Relaxed crystal structures

BaSrAuN (Cmcm), relaxed in r2SCAN+rVV10:
{"group": "Cmcm", "cell": {"a": 3.849, "b": 19.539, "c": 5.305}, "sites": [["Ba", "4c", 0, 0.1005, 0.25], ["Sr", "4c", 0, 0.2846, 0.25], ["Au", "4c", 0, 0.4569, 0.25], ["N", "4c", 0, 0.6966, 0.25]]}

AuSn (P63/mmc), relaxed in r2SCAN+rVV10:
{"group": "P6_3/mmc", "cell": {"a": 4.329, "c": 5.573}, "sites": [["Au", "2a", 0, 0, 0], ["Sn", "2c", "1/3", "2/3", 0.25]]}

Ba2AuBi (Fm-3m), no spin, relaxed in r2SCAN+rVV10:
{"group": "Fm-3m", "cell": {"a": 8.278}, "sites": [["Ba", "8c", 0.25, 0.25, 0.25], ["Au", "4a", 0, 0, 0], ["Bi", "4b", 0.5, 0.5, 0.5]]}

CsAuC2 (P4/mmm), relaxed in r2SCAN+rVV10:
{"group": "P4/mmm", "cell": {"a": 4.708, "c": 5.183}, "sites": [["Au", "1a", 0, 0, 0], ["Cs", "1d", 0.5, 0.5, 0.5], ["C", "2g", 0, 0, 0.3804]]}

BaSrAuBi (F-43m), relaxed in r2SCAN+rVV10:
{"group": "F-43m", "cell": {"a": 8.105}, "sites": [["Ba", "4c", 0.25, 0.25, 0.25], ["Sr", "4d", 0.75, 0.75, 0.75], ["Au", "4a", 0, 0, 0], ["Bi", "4b", 0.5, 0.5, 0.5]]}

BaCaAuBi (F-43m), no spin, relaxed in r2SCAN+rVV10:
{"group": "F-43m", "cell": {"a": 7.94}, "sites": [["Ba", "4c", 0.25, 0.25, 0.25], ["Ca", "4d", 0.75, 0.75, 0.75], ["Au", "4a", 0, 0, 0], ["Bi", "4b", 0.5, 0.5, 0.5]]}

CsAu3Tl2As2 (R-3m), relaxed in r2SCAN+rVV10:
{"group": "R-3m", "cell": {"a": 6.117, "c": 20.039}, "sites": [["Cs", "3b", 0, 0, 0.5], ["Tl", "6c", 0, 0, 0.0828], ["Au", "9e", 0.5, 0, 0], ["As", "6c", 0, 0, 0.2443]]}

CsAu3Tl2P2 (R-3m), relaxed in r2SCAN+rVV10:
{"group": "R-3m", "cell": {"a": 6.147, "c": 19.289}, "sites": [["Cs", "3b", 0, 0, 0.5], ["Tl", "6c", 0, 0, 0.0862], ["Au", "9e", 0.5, 0, 0], ["P", "6c", 0, 0, 0.2495]]}

CsAu3Tl2Sb2 (R-3m), no spin, relaxed in r2SCAN+rVV10:
{"group": "R-3m", "cell": {"a": 6.248, "c": 20.929}, "sites": [["Cs", "3b", 0, 0, 0.5], ["Tl", "6c", 0, 0, 0.0781], ["Au", "9e", 0.5, 0, 0], ["Sb", "6c", 0, 0, 0.2391]]}

KAu3Tl2As2 (R-3m), relaxed in r2SCAN+rVV10:
{"group": "R-3m", "cell": {"a": 6.037, "c": 19.524}, "sites": [["K", "3b", 0, 0, 0.5], ["Tl", "6c", 0, 0, 0.0833], ["Au", "9e", 0.5, 0, 0], ["As", "6c", 0, 0, 0.2407]]}

Ba2AuBi (I4/mmm), relaxed in r2SCAN+rVV10:
{"group": "I4/mmm", "cell": {"a": 5.847, "c": 16.736}, "sites": [["Ba", "4c", 0, 0.5, 0], ["Ba", "4d", 0, 0.5, 0.25], ["Au", "4e", 0, 0, 0.115], ["Bi", "4e", 0, 0, 0.3691]]}

NaAuTlAs (Ama2), no spin, relaxed in r2SCAN+rVV10:
{"group": "Ama2", "cell": {"a": 6.094, "b": 6.744, "c": 9.326}, "sites": [["Au", "4a", 0, 0, 0], ["As", "4b", 0.25, 0.2935, 0.0129], ["Na", "4b", 0.25, 0.6745, 0.1903], ["Tl", "4b", 0.25, 0.6699, 0.8314]]}

Ba3CaAu2Bi2 (P42/mcm), relaxed in r2SCAN+rVV10:
{"group": "P4_2/mcm", "cell": {"a": 8.097, "c": 8.085}, "sites": [["Ca", "2b", 0, 0, 0.25], ["Ba", "2d", 0.5, 0.5, 0.25], ["Ba", "4e", 0, 0.5, 0.25], ["Au", "4i", 0.2419, 0.2419, 0], ["Bi", "4j", 0.2281, 0.2281, 0.5]]}

Ba3CaAu2Bi2 (Pn-3m), no spin, relaxed in r2SCAN+rVV10:
{"group": "Pn-3m", "origin": 2, "cell": {"a": 8.127}, "sites": [["Ca", "2a", 0.25, 0.25, 0.25], ["Ba", "6d", 0.25, 0.75, 0.75], ["Au", "4b", 0, 0, 0], ["Bi", "4c", 0.5, 0.5, 0.5]]}

Ba2AuBi (I4/mmm), relaxed in r2SCAN+rVV10:
{"group": "I4/mmm", "cell": {"a": 5.845, "c": 41.79}, "sites": [["Ba", "8g", 0, 0.5, 0.0492], ["Ba", "8g", 0, 0.5, 0.1497], ["Ba", "4d", 0, 0.5, 0.25], ["Au", "2a", 0, 0, 0], ["Bi", "4e", 0, 0, 0.0978], ["Bi", "4e", 0, 0, 0.2026], ["Au", "4e", 0, 0, 0.305], ["Au", "4e", 0, 0, 0.3971], ["Bi", "2b", 0, 0, 0.5]]}

NaAu3Tl2As2 (R3m), no spin, relaxed in r2SCAN+rVV10:
{"group": "R3m", "cell": {"a": 5.879, "c": 19.226}, "sites": [["Au", "9b", 0.5013, 0.4987, 0], ["Tl", "3a", 0, 0, 0.084], ["Na", "3a", 0, 0, 0.9179], ["As", "3a", 0, 0, 0.2381], ["As", "3a", 0, 0, 0.7653], ["Tl", "3a", 0, 0, 0.5]]}

NaAu3Tl2As2 (R3m), relaxed in r2SCAN+rVV10:
{"group": "R3m", "cell": {"a": 5.879, "c": 19.226}, "sites": [["Au", "9b", 0.5013, 0.4987, 0], ["Tl", "3a", 0, 0, 0.084], ["Na", "3a", 0, 0, 0.9179], ["As", "3a", 0, 0, 0.2381], ["As", "3a", 0, 0, 0.7653], ["Tl", "3a", 0, 0, 0.5]]}
